Relaxed surfaces of Mo2SeS3 (P3m1)

Miller indices refer to the conventional cell with roughly a = 3.2 Å, c = 13.1 Å. A slab's termination, or an adsorbate's site, needn't be the most stable one. Unless it was free, the lattice is the bulk crystal's, which may come from another functional.

A (11-20) slab with N added as an adsorbate (10 Mo, 1 N, 15 S and 5 Se atoms, net moment 1.7 μB), relaxed in RPBE with the first 18 atoms held:
31
Lattice="5.5509 0 0 0 12.5947 0 0 0 20.9897" pbc="T T F"
Se 5.466 7.83 5.719
S 1.899 1.547 5.941
S 5.502 4.647 5.911
S 1.901 11.051 5.932
Mo 0.223 0.001 6.227
Mo 1.656 6.127 6.194
Mo 2.902 0 7.543
Mo 4.495 6.204 7.489
S 4.675 1.589 7.64
Se 2.711 7.961 7.557
S 4.675 11.004 7.636
S 2.745 4.615 7.652
Mo 0.006 0 9.245
S 1.931 1.479 9.245
S 5.475 4.784 9.245
Mo 1.868 6.214 9.245
Se 5.461 7.833 9.245
S 1.931 11.114 9.245
S 2.748 4.557 10.826
Mo 2.878 0.032 10.901
Mo 4.488 6.192 10.933
Se 2.729 8.033 10.926
S 4.676 11.031 10.908
S 4.745 1.505 10.997
Mo 1.805 6.158 12.194
S 1.979 1.555 12.515
S 2.02 10.913 12.6
Mo 0.304 12.419 12.572
S 5.376 4.892 12.894
Se 5.163 7.076 13.326
N 5.007 12.36 14.015

A (11-20) slab with N added as an adsorbate (10 Mo, 1 N, 15 S and 5 Se atoms, net moment 0.3 μB), relaxed in RPBE with the first 18 atoms held:
31
Lattice="5.5509 0 0 0 12.5947 0 0 0 20.9897" pbc="T T F"
Se 5.466 7.83 5.719
S 1.899 1.547 5.941
S 5.502 4.647 5.911
S 1.901 11.051 5.932
Mo 0.223 0.001 6.227
Mo 1.656 6.127 6.194
Mo 2.902 0 7.543
Mo 4.495 6.204 7.489
S 4.675 1.589 7.64
Se 2.711 7.961 7.557
S 4.675 11.004 7.636
S 2.745 4.615 7.652
Mo 0.006 0 9.245
S 1.931 1.479 9.245
S 5.475 4.784 9.245
Mo 1.868 6.214 9.245
Se 5.461 7.833 9.245
S 1.931 11.114 9.245
S 4.669 1.587 10.847
S 2.74 4.614 10.861
Se 2.758 7.987 10.878
S 4.671 11.011 10.86
Mo 2.892 12.592 10.943
Mo 4.527 6.164 10.994
Mo 0.21 0.012 12.274
Mo 1.817 6.218 12.424
S 1.874 11.038 12.545
S 1.896 1.533 12.559
S 0.056 4.612 12.556
Se 5.516 7.794 12.864
N 3.219 6.309 13.436

A (11-20) slab with N added as an adsorbate (10 Mo, 1 N, 15 S and 5 Se atoms, net moment 0.4 μB), relaxed in RPBE with the first 18 atoms held:
31
Lattice="5.5509 0 0 0 12.5947 0 0 0 20.9897" pbc="T T F"
Se 5.466 7.83 5.719
S 1.899 1.547 5.941
S 5.502 4.647 5.911
S 1.901 11.051 5.932
Mo 0.223 0.001 6.227
Mo 1.656 6.127 6.194
Mo 2.902 0 7.543
Mo 4.495 6.204 7.489
S 4.675 1.589 7.64
Se 2.711 7.961 7.557
S 4.675 11.004 7.636
S 2.745 4.615 7.652
Mo 0.006 0 9.245
S 1.931 1.479 9.245
S 5.475 4.784 9.245
Mo 1.868 6.214 9.245
Se 5.461 7.833 9.245
S 1.931 11.114 9.245
S 2.729 4.548 10.773
Mo 2.894 -0.001 10.948
S 4.672 1.58 10.857
Se 2.732 7.931 10.95
S 4.669 11.003 10.853
Mo 4.542 6.199 10.962
Mo 0.217 12.584 12.271
Mo 1.979 6.061 12.402
S 1.883 1.55 12.554
S 1.9 11.044 12.565
Se 0.152 7.802 12.724
S 5.13 4.765 12.87
N 3.696 5.712 13.16

A (11-20) slab with N added as an adsorbate (10 Mo, 1 N, 15 S and 5 Se atoms, net moment 1 μB), relaxed in RPBE with the first 18 atoms held:
31
Lattice="5.5509 0 0 0 12.5947 0 0 0 20.9897" pbc="T T F"
Se 5.466 7.83 5.719
S 1.899 1.547 5.941
S 5.502 4.647 5.911
S 1.901 11.051 5.932
Mo 0.223 0.001 6.227
Mo 1.656 6.127 6.194
Mo 2.902 0 7.543
Mo 4.495 6.204 7.489
S 4.675 1.589 7.64
Se 2.711 7.961 7.557
S 4.675 11.004 7.636
S 2.745 4.615 7.652
Mo 0.006 0 9.245
S 1.931 1.479 9.245
S 5.475 4.784 9.245
Mo 1.868 6.214 9.245
Se 5.461 7.833 9.245
S 1.931 11.114 9.245
S 4.701 1.62 10.844
S 2.746 4.616 10.841
Mo 2.934 0.002 10.919
Se 2.707 7.949 10.945
S 4.702 10.979 10.854
Mo 4.499 6.202 11.005
Mo 0.141 0.007 12.217
Mo 1.642 6.113 12.311
S 5.494 4.635 12.583
S 2.085 1.395 12.789
Se 5.47 7.83 12.777
S 2.088 11.223 12.805
N 1.504 0.017 13.737

A (11-20) slab with N added as an adsorbate (10 Mo, 1 N, 15 S and 5 Se atoms, net moment 1.7 μB), relaxed in RPBE with the first 18 atoms held:
31
Lattice="5.5509 0 0 0 12.5947 0 0 0 20.9897" pbc="T T F"
Se 5.466 7.83 5.719
S 1.899 1.547 5.941
S 5.502 4.647 5.911
S 1.901 11.051 5.932
Mo 0.223 0.001 6.227
Mo 1.656 6.127 6.194
Mo 2.902 0 7.543
Mo 4.495 6.204 7.489
S 4.675 1.589 7.64
Se 2.711 7.961 7.557
S 4.675 11.004 7.636
S 2.745 4.615 7.652
Mo 0.006 0 9.245
S 1.931 1.479 9.245
S 5.475 4.784 9.245
Mo 1.868 6.214 9.245
Se 5.461 7.833 9.245
S 1.931 11.114 9.245
S 2.711 4.551 10.828
S 4.662 1.584 10.851
Mo 4.466 6.204 10.932
Se 2.68 8.002 10.936
S 4.665 11.008 10.859
Mo 2.888 12.59 10.95
Mo 0.213 0.006 12.269
Mo 1.912 6.132 12.369
S 1.889 1.545 12.576
S 1.878 11.031 12.573
S 5.411 4.805 12.769
Se 5.457 7.64 12.949
N 4.185 6.095 13.087

A (11-20) slab (10 Mo, 15 S and 5 Se atoms), relaxed in RPBE with the first 18 atoms held:
30
Lattice="5.5509 0 0 0 12.5947 0 0 0 20.9897" pbc="T T F"
Se 5.466 7.83 5.719
S 1.899 1.547 5.941
S 5.502 4.647 5.911
S 1.901 11.051 5.932
Mo 0.223 0.001 6.227
Mo 1.656 6.127 6.194
Mo 2.902 0 7.543
Mo 4.495 6.204 7.489
S 4.675 1.589 7.64
Se 2.711 7.961 7.557
S 4.675 11.004 7.636
S 2.745 4.615 7.652
Mo 0.006 0 9.245
S 1.931 1.479 9.245
S 5.475 4.784 9.245
Mo 1.868 6.214 9.245
Se 5.461 7.833 9.245
S 1.931 11.114 9.245
S 2.722 4.485 10.815
S 4.667 1.589 10.853
Mo 4.391 6.197 10.933
Se 2.709 8.097 10.937
S 4.671 11.012 10.865
Mo 2.893 0.001 10.951
Mo 1.637 6.165 11.972
Mo 0.223 0.011 12.271
S 1.889 1.56 12.565
S 1.89 11.049 12.579
S 5.287 5.008 12.963
Se 5.17 7.203 13.254
